Relaxed surfaces of MgZnSe2 (P-4m2)

Miller indices refer to the conventional cell with roughly a = 4.2 Å, c = 5.9 Å. A slab's termination, or an adsorbate's site, needn't be the most stable one. Unless it was free, the lattice is the bulk crystal's, which may come from another functional.

A (112) slab with H added as an adsorbate (1 H, 4 Mg, 8 Se and 4 Zn atoms, net moment 1 μB), relaxed in RPBE with the first 8 atoms held:
17
Lattice="5.9292 0 0 0 8.3999 0 0 0 20.7139" pbc="T T F"
Se 4.559 2.07 5.768
Se 4.408 6.404 5.833
Zn 5.629 0.01 6.498
Mg 5.66 4.266 6.45
Mg 3.086 2.104 7.892
Zn 3.099 6.33 7.932
Se 1.579 8.37 8.095
Se 1.628 4.271 8.156
Se 4.574 2.146 10.132
Se 4.537 6.32 10.064
Zn 0.045 4.266 10.218
Mg 0.191 0.023 10.333
H 1.024 4.312 11.631
Zn 2.924 2.022 11.965
Mg 2.841 6.201 11.984
Se 1.634 0.01 12.483
Se 2.208 4.022 13.173

A (112) slab with H added as an adsorbate (1 H, 4 Mg, 8 Se and 4 Zn atoms), relaxed in RPBE with the first 8 atoms held:
17
Lattice="5.9292 0 0 0 8.3999 0 0 0 20.7139" pbc="T T F"
Se 4.559 2.07 5.768
Se 4.408 6.404 5.833
Zn 5.629 0.01 6.498
Mg 5.66 4.266 6.45
Mg 3.086 2.104 7.892
Zn 3.099 6.33 7.932
Se 1.579 8.37 8.095
Se 1.628 4.271 8.156
Se 4.581 6.321 10.043
Zn 0.008 4.188 10.132
Se 4.494 2.165 10.183
Mg 0.154 0.107 10.32
Mg 2.712 6.444 11.741
Se 1.679 4.099 12.131
Zn 3.088 1.738 12.41
Se 1.373 8.327 12.612
H 0.769 4.399 13.261

A (112) slab with H added as an adsorbate (1 H, 4 Mg, 8 Se and 4 Zn atoms, net moment 0.7 μB), relaxed in RPBE with the first 8 atoms held:
17
Lattice="5.9292 0 0 0 8.3999 0 0 0 20.7139" pbc="T T F"
Se 4.559 2.07 5.768
Se 4.408 6.404 5.833
Zn 5.629 0.01 6.498
Mg 5.66 4.266 6.45
Mg 3.086 2.104 7.892
Zn 3.099 6.33 7.932
Se 1.579 8.37 8.095
Se 1.628 4.271 8.156
Zn 0.007 4.184 10.134
Se 4.576 6.318 10.067
Se 4.493 2.166 10.16
Mg 0.154 0.111 10.319
Mg 2.687 6.417 11.764
Se 1.653 4.065 12.127
Zn 3.21 1.668 12.418
Se 1.387 8.359 12.598
H 0.717 4.35 13.242

A (112) slab (4 Mg, 8 Se and 4 Zn atoms), relaxed in RPBE with the first 8 atoms held:
16
Lattice="5.9292 0 0 0 8.3999 0 0 0 20.7139" pbc="T T F"
Se 4.559 2.07 5.768
Se 4.408 6.404 5.833
Zn 5.629 0.01 6.498
Mg 5.66 4.266 6.45
Mg 3.086 2.104 7.892
Zn 3.099 6.33 7.932
Se 1.579 8.37 8.095
Se 1.628 4.271 8.156
Se 4.544 2.184 10.116
Se 4.588 6.284 10.057
Mg 0.122 0.05 10.321
Zn 0.127 4.226 10.271
Zn 2.67 2.139 11.718
Mg 2.689 6.285 11.759
Se 1.593 0.083 12.449
Se 1.436 4.145 12.375
